Relaxed point defects in Ba3Sr6Mg6Cu6P8As4 (C2/m)

Each is one defect in a periodic cell, named by the atoms that it adds and removes. Nearby atoms may have rearranged, and its site needn't be the most stable one. Unless it was free, the lattice is the bulk crystal's, which may come from another functional.

One P vacancy (As12Ba9Cu18Mg18P23Sr18, charge +1), loosely relaxed in r2SCAN:
98
Lattice="-11.0586 -6.3884 -0.0041 -11.0586 6.3884 -0.0041 -0.0059 0 -16.1993" pbc="T T T"
Mg -9.783 -4.35 -15.312
Mg -13.504 -2.088 -15.259
Mg -6.127 -2.095 -15.261
Mg -17.386 -0.002 -15.28
Mg -9.873 -0.002 -15.261
Mg -2.496 0 -15.271
Mg -13.505 2.086 -15.26
Mg -6.127 2.093 -15.261
Mg -9.785 4.345 -15.314
P -12.265 -0.001 -14.463
P -4.891 -0.002 -14.472
As -12.272 -4.258 -14.444
As -8.615 -2.197 -14.429
As -16.041 -2.125 -14.437
As -16.044 2.122 -14.436
As -8.616 2.192 -14.43
As -12.273 4.255 -14.446
Sr -11.063 -2.117 -12.413
Sr -3.688 -2.104 -12.406
Ba -22.09 -0.005 -12.354
Ba -14.732 -0.007 -12.395
Ba -7.351 0.001 -12.399
Sr -11.063 2.115 -12.413
Sr -3.691 2.105 -12.408
Sr -7.334 -4.195 -12.295
Sr -7.333 4.192 -12.297
Cu -12.293 -4.213 -10.264
P -9.783 -4.22 -10.265
Cu -15.958 -2.179 -10.256
P -13.48 -2.177 -10.254
Cu -8.626 -2.144 -10.252
Cu -19.595 -0.004 -10.267
P -17.235 -0.004 -10.264
Cu -12.236 -0.004 -10.253
P -9.866 -0.003 -10.255
P -2.478 -0.004 -10.276
Cu -8.625 2.141 -10.253
Cu -15.955 2.175 -10.257
P -13.479 2.168 -10.256
Cu -12.293 4.207 -10.263
P -9.784 4.212 -10.262
P -6.096 -2.159 -10.247
Cu -4.854 -0.002 -10.248
P -6.096 2.151 -10.247
Sr -14.742 -4.258 -8.096
Sr -7.37 -4.249 -8.087
Sr -11.064 -2.129 -8.098
Ba -14.747 -0.002 -8.103
Ba -7.373 0.001 -8.095
Sr -11.064 2.129 -8.098
Sr -7.372 4.248 -8.086
Sr -14.741 4.257 -8.096
Ba -11.058 6.387 -8.097
P -12.33 -4.209 -5.964
P -16.012 -2.171 -5.964
P -8.643 -2.166 -5.961
P -19.631 0.003 -5.959
Cu -17.258 0.001 -5.964
P -12.261 0.003 -5.951
Cu -9.888 0.001 -5.96
P -4.885 0.003 -5.952
Cu -2.52 0.002 -5.958
P -16.012 2.177 -5.966
P -8.643 2.171 -5.962
P -12.33 4.215 -5.963
Cu -9.829 -4.215 -5.948
Cu -13.516 -2.164 -5.948
Cu -6.137 -2.16 -5.946
Cu -13.516 2.167 -5.948
Cu -6.137 2.163 -5.947
Cu -9.83 4.217 -5.946
Sr -18.42 -2.128 -3.834
Sr -11.063 -2.099 -3.811
Sr -3.688 -2.111 -3.799
Ba -14.785 0.002 -3.826
Ba -7.406 0.005 -3.821
Ba -0.051 0.003 -3.849
Sr -18.423 2.125 -3.835
Sr -11.062 2.097 -3.812
Sr -3.689 2.112 -3.798
As -9.822 -4.23 -1.795
As -6.129 -2.156 -1.772
As -13.509 -2.146 -1.767
As -13.509 2.146 -1.767
As -6.128 2.153 -1.771
As -9.823 4.228 -1.799
P -17.254 0 -1.74
P -9.856 -0.001 -1.72
P -2.485 0 -1.735
Mg -19.657 -0.002 -1.106
Mg -12.316 -4.296 -0.959
Mg -8.614 -2.09 -0.953
Mg -8.614 2.088 -0.953
Mg -12.315 4.295 -0.96
Mg -16.004 -2.082 -0.948
Mg -12.252 0 -0.937
Mg -4.88 -0.002 -0.948
Mg -16.003 2.08 -0.948

One As vacancy (As11Ba9Cu18Mg18P24Sr18, charge +1), relaxed in r2SCAN:
98
Lattice="-11.0586 -6.3884 -0.0041 -11.0586 6.3884 -0.0041 -0.0059 0 -16.1993" pbc="T T T"
Mg -9.815 -4.3 -15.26
Mg -6.057 -2.219 -15.255
Mg -13.502 -2.094 -15.266
Mg -9.863 -0.005 -15.261
Mg -2.498 -0.002 -15.262
Mg -17.215 0.051 -15.311
Mg -13.562 2.089 -15.305
Mg -6.128 2.077 -15.253
Mg -9.809 4.288 -15.258
P -4.888 -0.061 -14.462
P -19.601 0.021 -14.471
P -12.295 0.014 -14.481
As -12.307 -4.239 -14.433
As -8.569 -2.187 -14.426
As -15.993 -2.117 -14.441
As -8.619 2.147 -14.423
As -12.348 4.213 -14.432
Sr -18.441 -2.106 -12.413
Sr -11.072 -2.11 -12.405
Ba -22.095 -0.009 -12.388
Ba -14.741 0.028 -12.378
Ba -7.345 -0.009 -12.389
Sr -11.072 2.111 -12.412
Sr -3.697 2.121 -12.409
Sr -7.465 -4.284 -12.31
Sr -3.654 -2.036 -12.308
Cu -12.308 -4.211 -10.264
P -9.812 -4.215 -10.25
Cu -15.988 -2.163 -10.269
P -13.492 -2.157 -10.284
P -6.112 -2.177 -10.272
Cu -8.635 -2.148 -10.256
P -17.243 0.008 -10.278
Cu -12.239 0.007 -10.258
P -9.871 0.001 -10.255
P -2.491 0.015 -10.251
Cu -15.994 2.172 -10.28
P -13.492 2.178 -10.271
Cu -8.612 2.164 -10.26
P -6.113 2.177 -10.251
Cu -12.281 4.219 -10.254
Cu -19.621 -0.026 -10.243
Cu -4.871 0.032 -10.242
P -9.8 4.212 -10.246
Sr -7.383 -4.258 -8.088
Sr -14.75 -4.249 -8.097
Sr -11.068 -2.129 -8.096
Sr -3.686 -2.128 -8.086
Ba -14.752 0.001 -8.101
Ba -7.375 -0.001 -8.101
Ba -0.004 -0.001 -8.091
Sr -11.057 2.131 -8.098
Sr -7.378 4.248 -8.097
P -12.327 -4.214 -5.958
P -16.015 -2.178 -5.964
P -8.64 -2.174 -5.958
P -19.631 -0.004 -5.958
Cu -17.262 -0.01 -5.962
P -12.254 0 -5.959
Cu -9.883 -0.006 -5.957
P -4.885 -0.001 -5.955
Cu -2.514 0.004 -5.957
P -16.014 2.172 -5.965
P -8.636 2.167 -5.951
P -12.325 4.215 -5.961
Cu -9.829 -4.223 -5.948
Cu -13.512 -2.171 -5.949
Cu -6.14 -2.169 -5.947
Cu -13.507 2.164 -5.949
Cu -6.139 2.158 -5.946
Cu -9.825 4.217 -5.946
Ba -14.77 -0.014 -3.853
Sr -18.431 -2.128 -3.811
Sr -11.049 -2.115 -3.801
Sr -3.676 -2.105 -3.819
Ba -7.394 -0.012 -3.818
Ba -0.031 -0.003 -3.82
Sr -18.436 2.103 -3.825
Sr -11.04 2.106 -3.81
Sr -3.685 2.099 -3.797
As -9.811 -4.238 -1.771
As -13.501 -2.154 -1.778
As -6.111 -2.178 -1.751
As -13.496 2.142 -1.792
As -6.126 2.136 -1.759
As -9.813 4.235 -1.763
P -17.225 -0.009 -1.743
P -9.844 -0.01 -1.72
P -2.485 -0.005 -1.726
Mg -12.304 -4.3 -0.952
Mg -15.989 -2.105 -0.956
Mg -19.626 0 -0.95
Mg -15.971 2.059 -1.048
Mg -12.305 4.297 -0.955
Mg -8.605 -2.102 -0.937
Mg -12.243 -0.01 -0.95
Mg -4.879 -0.018 -0.929
Mg -8.616 2.086 -0.942

One Ba vacancy (As12Ba8Cu18Mg18P24Sr18, charge -2), relaxed in r2SCAN:
98
Lattice="-11.0586 -6.3884 -0.0041 -11.0586 6.3884 -0.0041 -0.0059 0 -16.1993" pbc="T T T"
Mg -17.229 0 -15.267
Mg -9.845 -4.366 -15.183
Mg -13.48 -2.119 -15.247
Mg -6.128 -2.096 -15.242
Mg -9.872 0 -15.248
Mg -2.446 0 -15.196
Mg -13.48 2.118 -15.247
Mg -6.129 2.096 -15.242
Mg -9.846 4.366 -15.183
P -19.597 0 -14.506
P -12.265 -0.001 -14.478
P -4.889 -0.001 -14.472
As -12.296 -4.253 -14.421
As -15.983 -2.156 -14.435
As -8.624 -2.162 -14.435
As -15.982 2.156 -14.435
As -8.626 2.161 -14.435
As -12.297 4.252 -14.422
Sr -11.06 -2.208 -12.404
Sr -18.525 -2.052 -12.418
Sr -3.614 -2.064 -12.405
Ba -14.72 -0.002 -12.394
Ba -7.346 -0.001 -12.385
Sr -18.524 2.049 -12.42
Sr -3.619 2.063 -12.406
Sr -11.066 2.208 -12.405
Cu -12.267 -4.299 -10.305
Cu -15.996 -2.173 -10.301
P -13.474 -2.192 -10.276
Cu -8.607 -2.191 -10.264
P -6.113 -2.177 -10.269
Cu -19.698 0.001 -10.284
P -17.254 -0.005 -10.288
Cu -12.226 0 -10.28
P -9.863 -0.002 -10.265
Cu -4.855 -0.005 -10.252
Cu -15.99 2.169 -10.301
P -13.474 2.184 -10.277
Cu -8.621 2.18 -10.264
P -6.112 2.168 -10.267
Cu -12.26 4.296 -10.301
P -9.798 -4.222 -10.2
P -2.503 -0.002 -10.191
P -9.802 4.215 -10.199
Ba -0.008 0.001 -8.157
Sr -14.734 -4.263 -8.141
Sr -11.063 -2.158 -8.144
Ba -14.749 -0.001 -8.145
Ba -7.375 0.001 -8.123
Sr -18.448 2.118 -8.144
Sr -11.065 2.16 -8.141
Sr -14.734 4.263 -8.141
Sr -7.394 4.27 -8.142
P -12.326 -4.211 -5.952
Cu -9.826 -4.224 -5.952
P -16.013 -2.167 -5.972
Cu -13.51 -2.165 -5.959
P -8.639 -2.167 -5.952
Cu -6.141 -2.166 -5.952
Cu -17.259 0.002 -5.975
P -12.256 0.004 -5.969
Cu -9.888 0.002 -5.971
Cu -2.512 0.003 -5.963
P -16.012 2.175 -5.975
Cu -13.512 2.171 -5.959
P -8.639 2.176 -5.953
Cu -6.142 2.173 -5.953
Cu -9.826 4.231 -5.95
P -19.629 0.005 -5.95
P -4.89 0.005 -5.945
P -12.327 4.221 -5.95
Sr -18.429 -2.106 -3.805
Sr -11.047 -2.119 -3.804
Sr -3.679 -2.102 -3.8
Ba -14.774 0.005 -3.839
Ba -7.403 0.006 -3.814
Ba -0.03 0.005 -3.813
Sr -18.429 2.108 -3.805
Sr -11.048 2.12 -3.804
Sr -3.68 2.103 -3.801
As -9.812 -4.245 -1.774
As -13.496 -2.149 -1.792
As -6.13 -2.147 -1.768
P -17.207 0.001 -1.761
As -6.13 2.149 -1.769
As -13.495 2.151 -1.792
As -9.813 4.247 -1.774
P -9.852 0.001 -1.73
P -2.48 0.001 -1.732
Mg -15.981 2.095 -0.951
Mg -12.302 -4.295 -0.914
Mg -15.982 -2.093 -0.95
Mg -8.632 -2.11 -0.932
Mg -19.599 0 -0.922
Mg -12.253 0 -0.936
Mg -4.86 0.001 -0.922
Mg -8.632 2.112 -0.932
Mg -12.303 4.296 -0.914

One Ba vacancy (As12Ba8Cu18Mg18P24Sr18, charge -1, atomic moments summing to 0.7 μB), relaxed in r2SCAN:
98
Lattice="-11.0586 -6.3884 -0.0041 -11.0586 6.3884 -0.0041 -0.0059 0 -16.1993" pbc="T T T"
Mg -17.23 0 -15.272
Mg -9.872 0 -15.252
Mg -9.847 -4.37 -15.189
Mg -13.479 -2.12 -15.249
Mg -6.128 -2.096 -15.247
Mg -2.441 0 -15.203
Mg -13.479 2.12 -15.25
Mg -6.129 2.096 -15.246
Mg -9.848 4.371 -15.188
P -19.596 0 -14.502
P -12.265 0 -14.477
P -4.885 0 -14.473
As -12.296 -4.254 -14.42
As -15.983 -2.155 -14.433
As -8.626 -2.164 -14.436
As -15.983 2.155 -14.433
As -8.627 2.164 -14.436
As -12.297 4.254 -14.419
Sr -18.524 -2.054 -12.451
Sr -18.523 2.051 -12.45
Sr -11.072 -2.201 -12.437
Sr -3.618 -2.066 -12.435
Ba -14.708 -0.008 -12.419
Ba -7.342 0.001 -12.407
Sr -3.621 2.069 -12.436
Sr -11.071 2.2 -12.438
Cu -12.284 -4.296 -10.313
Cu -16.021 -2.167 -10.298
P -13.462 -2.189 -10.268
Cu -8.633 -2.184 -10.263
P -6.1 -2.176 -10.26
Cu -19.724 0 -10.299
P -17.249 -0.006 -10.28
Cu -12.237 0.001 -10.276
P -9.855 -0.006 -10.261
Cu -16.013 2.165 -10.298
P -13.46 2.181 -10.271
Cu -8.644 2.177 -10.263
P -6.102 2.166 -10.259
Cu -12.281 4.298 -10.312
P -9.787 -4.226 -10.211
Cu -4.866 0 -10.25
P -2.492 -0.003 -10.2
P -9.79 4.217 -10.21
Sr -14.731 -4.258 -8.123
Sr -11.062 -2.156 -8.122
Ba -14.744 -0.002 -8.125
Ba -7.375 0.001 -8.105
Ba -0.01 0.001 -8.137
Sr -18.446 2.12 -8.124
Sr -11.063 2.157 -8.12
Sr -14.73 4.259 -8.123
Sr -7.391 4.268 -8.121
P -12.329 -4.212 -5.958
P -16.016 -2.167 -5.976
Cu -13.499 -2.164 -5.954
P -8.643 -2.167 -5.957
P -19.629 0.005 -5.955
Cu -17.251 0.001 -5.971
P -12.256 0.004 -5.972
Cu -9.88 0.002 -5.967
Cu -2.505 0.002 -5.961
P -16.016 2.176 -5.978
Cu -13.499 2.168 -5.955
P -8.642 2.176 -5.959
P -12.33 4.222 -5.957
Cu -9.814 -4.228 -5.949
Cu -6.13 -2.163 -5.948
P -4.89 0.006 -5.95
Cu -6.13 2.169 -5.95
Cu -9.815 4.232 -5.947
Sr -18.426 -2.109 -3.793
Sr -11.046 -2.117 -3.79
Sr -3.675 -2.1 -3.788
Ba -14.773 0.003 -3.831
Ba -7.409 0.007 -3.808
Ba -0.039 0.004 -3.807
Sr -18.427 2.109 -3.793
Sr -11.045 2.118 -3.791
Sr -3.676 2.103 -3.787
As -9.813 -4.246 -1.776
As -13.495 -2.151 -1.79
As -6.129 -2.148 -1.768
P -17.209 0.001 -1.761
As -13.495 2.153 -1.791
As -6.13 2.15 -1.767
As -9.813 4.248 -1.775
P -9.854 0.001 -1.728
P -2.48 0.001 -1.734
Mg -12.302 -4.296 -0.913
Mg -15.981 -2.092 -0.948
Mg -8.632 -2.112 -0.932
Mg -19.6 0.001 -0.919
Mg -12.255 0.001 -0.935
Mg -4.858 0.001 -0.924
Mg -15.981 2.093 -0.949
Mg -8.633 2.113 -0.932
Mg -12.302 4.298 -0.912

One Sr vacancy (As12Ba9Cu18Mg18P24Sr17, charge -2), loosely relaxed in r2SCAN:
98
Lattice="-11.0586 -6.3884 -0.0041 -11.0586 6.3884 -0.0041 -0.0059 0 -16.1993" pbc="T T T"
Mg -9.877 -0.008 -15.276
Mg -13.508 2.099 -15.275
Mg -9.824 4.267 -15.285
Mg -9.74 -4.306 -15.224
Mg -13.502 -2.086 -15.237
Mg -6.163 -2.138 -15.229
Mg -2.494 0.005 -15.24
Mg -17.28 0.064 -15.222
Mg -6.128 2.09 -15.237
P -19.67 -0.066 -14.567
As -8.637 -2.124 -14.489
P -12.274 0.009 -14.475
P -4.897 -0.012 -14.474
As -15.963 2.155 -14.489
As -12.287 -4.235 -14.432
As -16.001 -2.136 -14.437
As -8.616 2.133 -14.433
As -12.304 4.244 -14.43
Sr -10.994 -2.147 -12.406
Sr -3.763 -2.145 -12.408
Sr -18.441 -2.02 -12.422
Ba -7.337 -0.111 -12.388
Ba -14.824 0.037 -12.392
Ba -21.977 0.059 -12.398
Sr -11.061 2.113 -12.419
Sr -3.693 2.115 -12.392
Cu -12.285 -4.217 -10.253
Cu -8.544 -2.262 -10.267
P -13.488 -2.168 -10.274
Cu -12.24 -0.003 -10.282
P -9.868 0.004 -10.279
P -2.481 0.001 -10.279
Cu -16.062 2.166 -10.261
P -13.482 2.175 -10.283
Cu -8.601 2.167 -10.301
P -6.11 2.161 -10.267
Cu -12.298 4.236 -10.302
P -9.792 4.215 -10.275
Cu -16.009 -2.153 -10.25
Cu -4.861 -0.018 -10.232
Cu -19.567 0.08 -10.246
P -9.829 -4.219 -10.138
P -6.091 -2.142 -10.129
P -17.221 -0.031 -10.14
Sr -14.751 -4.252 -8.13
Sr -18.439 -2.117 -8.131
Sr -11.045 -2.14 -8.129
Ba -14.748 0.014 -8.123
Ba -7.388 -0.005 -8.123
Sr -18.43 2.13 -8.137
Sr -11.057 2.138 -8.14
Sr -14.757 4.248 -8.126
Ba -11.052 6.384 -8.12
P -12.333 -4.215 -5.956
P -16.009 -2.171 -5.954
Cu -13.512 -2.168 -5.953
Cu -17.257 0.005 -5.964
P -12.255 0 -5.962
Cu -9.887 -0.003 -5.961
Cu -2.522 0.005 -5.964
P -8.642 2.179 -5.966
Cu -6.141 2.173 -5.952
P -12.332 4.217 -5.966
Cu -9.823 -4.223 -5.948
P -8.641 -2.166 -5.937
Cu -6.144 -2.165 -5.944
P -19.633 -0.001 -5.936
P -4.888 0.012 -5.946
P -16.007 2.176 -5.941
Cu -13.513 2.168 -5.948
Cu -9.828 4.225 -5.946
Sr -18.423 -2.109 -3.809
Sr -11.056 -2.119 -3.805
Sr -3.69 -2.106 -3.803
Ba -14.778 -0.003 -3.822
Ba -7.398 0.013 -3.821
Ba -0.045 0.004 -3.819
Sr -18.426 2.11 -3.802
Sr -11.056 2.104 -3.823
Sr -3.684 2.11 -3.79
As -9.813 -4.243 -1.794
As -13.506 -2.152 -1.766
As -6.132 -2.15 -1.79
P -17.233 0.005 -1.758
P -9.871 0.008 -1.773
As -13.491 2.155 -1.813
As -6.123 2.154 -1.764
As -9.826 4.209 -1.817
P -2.485 0.008 -1.722
Mg -19.636 -0.032 -0.953
Mg -8.617 2.078 -0.957
Mg -12.31 4.3 -0.957
Mg -12.284 -4.292 -0.935
Mg -16.007 -2.068 -0.934
Mg -8.634 -2.081 -0.949
Mg -12.257 0.004 -0.949
Mg -4.886 -0.016 -0.927
Mg -15.978 2.094 -0.95

One Mg vacancy (As12Ba9Cu18Mg17P24Sr18, charge -2), relaxed in r2SCAN:
98
Lattice="-11.0586 -6.3884 -0.0041 -11.0586 6.3884 -0.0041 -0.0059 0 -16.1993" pbc="T T T"
Mg -9.871 0 -15.262
Mg -2.497 0.002 -15.261
Mg -9.818 -4.343 -15.243
Mg -13.55 -2.111 -15.248
Mg -6.091 -2.114 -15.247
Mg -13.549 2.113 -15.247
Mg -6.091 2.116 -15.245
Mg -9.817 4.344 -15.243
P -12.269 0 -14.476
P -4.891 0.001 -14.474
As -12.309 -4.236 -14.432
As -15.981 -2.175 -14.4
As -8.622 -2.152 -14.436
P -19.68 0.001 -14.437
As -15.98 2.178 -14.398
As -8.623 2.152 -14.436
As -12.309 4.238 -14.432
Sr -18.411 -2.038 -12.528
Ba -14.778 -0.002 -12.467
Sr -18.409 2.036 -12.529
Sr -11.066 -2.113 -12.43
Sr -3.7 -2.119 -12.438
Ba -22.082 -0.003 -12.414
Ba -7.348 0 -12.412
Sr -11.066 2.114 -12.431
Sr -3.703 2.121 -12.438
Cu -12.3 -4.222 -10.269
P -9.794 -4.22 -10.251
Cu -15.991 -2.162 -10.27
P -13.483 -2.172 -10.252
Cu -8.599 -2.184 -10.277
Cu -19.605 -0.001 -10.259
Cu -12.247 -0.002 -10.265
P -9.866 -0.003 -10.269
Cu -4.868 -0.001 -10.256
Cu -15.99 2.161 -10.271
P -13.482 2.166 -10.253
Cu -8.599 2.183 -10.278
Cu -12.301 4.219 -10.268
P -6.114 -2.177 -10.247
P -17.239 -0.003 -10.24
P -2.501 -0.003 -10.248
P -6.115 2.172 -10.248
P -9.795 4.215 -10.249
Sr -14.75 -4.255 -8.119
Sr -18.433 -2.125 -8.119
Sr -11.058 -2.132 -8.118
Sr -3.693 -2.131 -8.115
Ba -14.751 0.001 -8.117
Ba -7.378 0.001 -8.112
Ba -0.01 0.001 -8.112
Sr -18.431 2.127 -8.12
Sr -11.056 2.135 -8.119
P -12.325 -4.215 -5.95
Cu -9.831 -4.218 -5.952
P -16.007 -2.176 -5.991
Cu -13.506 -2.17 -5.956
P -8.644 -2.16 -5.958
P -19.642 0.006 -5.998
Cu -17.259 0.004 -5.968
P -12.243 0.006 -5.974
Cu -9.882 0.005 -5.956
P -16.006 2.187 -5.993
Cu -13.505 2.179 -5.957
P -8.644 2.171 -5.96
Cu -9.832 4.225 -5.951
Cu -6.138 -2.157 -5.947
P -4.885 0.005 -5.945
Cu -2.516 0.004 -5.944
Cu -6.138 2.164 -5.948
P -12.326 4.227 -5.949
Sr -18.431 -2.108 -3.812
Sr -11.057 -2.119 -3.769
Sr -3.693 -2.129 -3.76
Ba -14.759 0.005 -3.833
Ba -7.392 0.004 -3.787
Ba -0.008 0.005 -3.778
Sr -18.432 2.111 -3.812
Sr -11.058 2.122 -3.768
Sr -3.695 2.133 -3.76
P -17.246 0.002 -2.036
As -9.796 -4.256 -1.753
As -6.122 -2.182 -1.758
As -13.537 -2.138 -1.758
As -13.537 2.141 -1.757
As -6.123 2.185 -1.757
As -9.796 4.258 -1.752
P -9.859 0.001 -1.733
P -2.485 0.002 -1.729
Mg -12.3 -4.276 -0.942
Mg -8.614 -2.103 -0.938
Mg -12.266 0.001 -0.93
Mg -4.898 0.001 -0.935
Mg -8.615 2.104 -0.937
Mg -12.3 4.279 -0.942
Mg -16.116 -1.907 -0.837
Mg -19.406 0.001 -0.804
Mg -16.116 1.91 -0.836

One Cu vacancy (As12Ba9Cu17Mg18P24Sr18, charge -1), relaxed in r2SCAN:
98
Lattice="-11.0586 -6.3884 -0.0041 -11.0586 6.3884 -0.0041 -0.0059 0 -16.1993" pbc="T T T"
Mg -9.877 -0.005 -15.259
Mg -6.118 2.102 -15.254
Mg -9.821 4.298 -15.262
Mg -9.808 -4.299 -15.25
Mg -13.506 -2.08 -15.239
Mg -6.126 -2.089 -15.243
Mg -17.244 0.005 -15.247
Mg -2.5 -0.007 -15.249
Mg -13.508 2.088 -15.242
P -19.639 -0.002 -14.479
P -12.275 0.002 -14.458
P -4.89 0.001 -14.472
As -8.617 2.149 -14.457
As -12.305 -4.237 -14.438
As -8.616 -2.157 -14.429
As -15.984 -2.133 -14.418
As -15.996 2.155 -14.42
As -12.313 4.234 -14.431
Sr -11.068 -2.111 -12.394
Ba -22.089 0.001 -12.381
Ba -7.343 0.009 -12.385
Sr -11.042 2.107 -12.404
Sr -3.693 2.11 -12.392
Sr -7.387 4.258 -12.401
Ba -14.772 0.069 -12.266
Sr -18.387 2.106 -12.295
Sr -14.771 4.218 -12.289
Cu -12.298 -4.224 -10.261
P -9.793 -4.223 -10.25
Cu -16.01 -2.204 -10.264
P -13.482 -2.172 -10.252
Cu -8.608 -2.131 -10.26
Cu -19.651 -0.071 -10.255
P -17.324 -0.148 -10.259
Cu -12.188 0.005 -10.253
P -9.846 -0.024 -10.257
P -2.494 -0.01 -10.253
P -6.104 2.146 -10.251
P -13.31 2.165 -10.254
Cu -8.608 2.158 -10.26
Cu -12.228 4.223 -10.261
P -9.798 4.213 -10.251
P -6.163 -2.093 -10.247
Cu -4.893 0.011 -10.249
Ba -14.795 0.081 -8.228
Sr -18.373 2.124 -8.221
Sr -14.774 4.191 -8.225
Sr -11.058 -2.133 -8.118
Ba -7.377 0.01 -8.102
Sr -11.039 2.131 -8.109
Sr -3.69 2.131 -8.115
Sr -7.38 4.238 -8.111
Ba -11.061 6.386 -8.111
P -12.329 -4.209 -5.967
Cu -9.805 -4.223 -5.965
P -16.004 -2.154 -5.979
P -8.636 -2.174 -5.959
Cu -6.138 -2.169 -5.968
Cu -13.518 -2.145 -5.983
P -19.624 0.01 -5.956
Cu -17.255 0.01 -5.992
P -12.272 0.004 -5.972
Cu -9.896 -0.004 -5.956
P -4.884 -0.002 -5.955
Cu -2.524 -0.021 -5.98
P -16.011 2.177 -5.988
Cu -13.517 2.169 -5.975
P -12.333 4.218 -5.96
P -8.642 2.181 -5.932
Cu -6.129 2.177 -5.946
Cu -9.826 4.23 -5.943
Sr -18.42 -2.102 -3.812
Sr -11.057 -2.112 -3.816
Sr -3.683 -2.109 -3.816
Ba -14.779 0.004 -3.84
Ba -7.398 0.002 -3.821
Ba -0.035 0.006 -3.826
Sr -18.428 2.112 -3.821
Sr -11.064 2.111 -3.81
Sr -3.682 2.113 -3.815
As -9.817 -4.238 -1.778
As -6.127 -2.151 -1.77
As -13.503 -2.146 -1.776
As -13.508 2.149 -1.772
As -6.124 2.157 -1.776
As -9.82 4.242 -1.783
P -17.227 0.006 -1.732
P -9.861 -0.002 -1.735
P -2.483 0.002 -1.733
Mg -8.62 2.092 -0.958
Mg -12.308 -4.293 -0.947
Mg -15.989 -2.084 -0.943
Mg -8.62 -2.093 -0.946
Mg -19.623 0.001 -0.945
Mg -12.255 0.001 -0.935
Mg -4.877 0.002 -0.939
Mg -15.994 2.094 -0.942
Mg -12.311 4.296 -0.948

One interstitial P atom (As12Ba9Cu18Mg18P25Sr18, charge +1), relaxed in r2SCAN:
100
Lattice="-11.0586 -6.3884 -0.0041 -11.0586 6.3884 -0.0041 -0.0059 0 -16.1993" pbc="T T T"
Mg -9.792 -4.223 -15.296
Mg -13.511 -2.064 -15.303
Mg -6.133 -2.059 -15.259
Mg -17.255 0.027 -15.31
Mg -9.882 0.037 -15.268
Mg -2.485 0.023 -15.315
Mg -13.521 2.104 -15.29
Mg -6.15 2.108 -15.287
Mg -9.838 4.334 -15.307
As -12.268 -4.2 -14.502
As -16.012 -2.135 -14.455
P -12.287 0.015 -14.487
P -4.882 0.025 -14.506
P -19.66 0.059 -14.537
As -16.012 2.159 -14.451
As -8.643 2.187 -14.46
As -12.317 4.259 -14.479
As -8.612 -2.085 -14.41
Sr -14.623 -4.292 -12.625
Sr -18.568 -1.975 -12.596
Sr -11.143 2.136 -12.489
Sr -14.721 4.236 -12.507
Ba -11.045 -6.356 -12.429
Sr -7.414 -4.242 -12.438
Sr -11.067 -2.09 -12.431
Ba -14.757 -0.012 -12.414
Ba -7.295 0.116 -12.369
Cu -12.356 -4.22 -10.261
P -9.827 -4.198 -10.251
Cu -16.063 -2.287 -10.26
P -13.52 -2.182 -10.251
P -6.137 -2.25 -10.255
Cu -8.648 -2.128 -10.261
Cu -4.684 -0.49 -10.25
P -2.405 -0.13 -10.251
Cu -19.656 0.009 -10.255
P -17.294 -0.001 -10.257
Cu -12.324 -0.003 -10.252
P -9.951 -0.005 -10.258
Cu -16.005 2.082 -10.264
Cu -9.098 2.148 -10.262
P -13.503 2.154 -10.253
P -6.972 2.683 -10.266
Cu -12.337 4.211 -10.261
P -5.162 1.643 -10.233
P -9.967 4.277 -10.245
Ba -11.075 -6.352 -8.066
Sr -7.405 -4.209 -8.076
Sr -11.057 -2.104 -8.087
Ba -14.777 -0.014 -8.076
Ba -7.325 0.119 -8.131
Sr -11.13 2.162 -8.032
Sr -14.72 4.207 -8.017
Sr -14.595 -4.26 -7.873
Sr -18.559 -1.987 -7.924
P -8.631 -2.11 -5.992
Cu -9.869 0.038 -5.964
P -12.281 -4.168 -5.888
Cu -9.814 -4.161 -5.918
P -16.024 -2.139 -5.949
Cu -13.458 -2.104 -5.89
Cu -6.144 -2.117 -5.944
P -12.263 0.03 -5.937
P -4.886 0.021 -5.907
Cu -2.508 -0.03 -5.888
P -19.651 0.071 -5.901
Cu -17.267 0.071 -5.926
P -16.029 2.197 -5.945
Cu -13.518 2.174 -5.907
P -8.659 2.203 -5.927
Cu -6.136 2.204 -5.925
P -12.335 4.237 -5.904
Cu -9.873 4.24 -5.883
Ba -11.093 -6.342 -3.794
Sr -14.745 -4.254 -3.778
Sr -7.37 -4.224 -3.785
Sr -18.437 -2.083 -3.786
Sr -11.038 -2.059 -3.781
Sr -3.701 -2.091 -3.768
Ba -14.793 0.027 -3.809
Ba -7.412 0.034 -3.811
Sr -11.061 2.126 -3.775
As -9.805 -4.177 -1.789
As -13.511 -2.123 -1.794
As -6.135 -2.12 -1.766
P -17.244 0.026 -1.752
As -13.516 2.171 -1.782
As -6.139 2.18 -1.785
As -9.822 4.268 -1.792
P -9.867 0.037 -1.73
P -2.489 0.031 -1.748
Mg -12.296 -4.262 -0.985
Mg -16.005 -2.067 -0.971
Mg -19.643 0.045 -0.978
Mg -12.261 0.023 -0.954
Mg -4.885 0.031 -0.956
Mg -16.008 2.116 -0.962
Mg -8.629 2.124 -0.96
Mg -12.317 4.317 -0.979
Mg -8.614 -2.033 -0.943
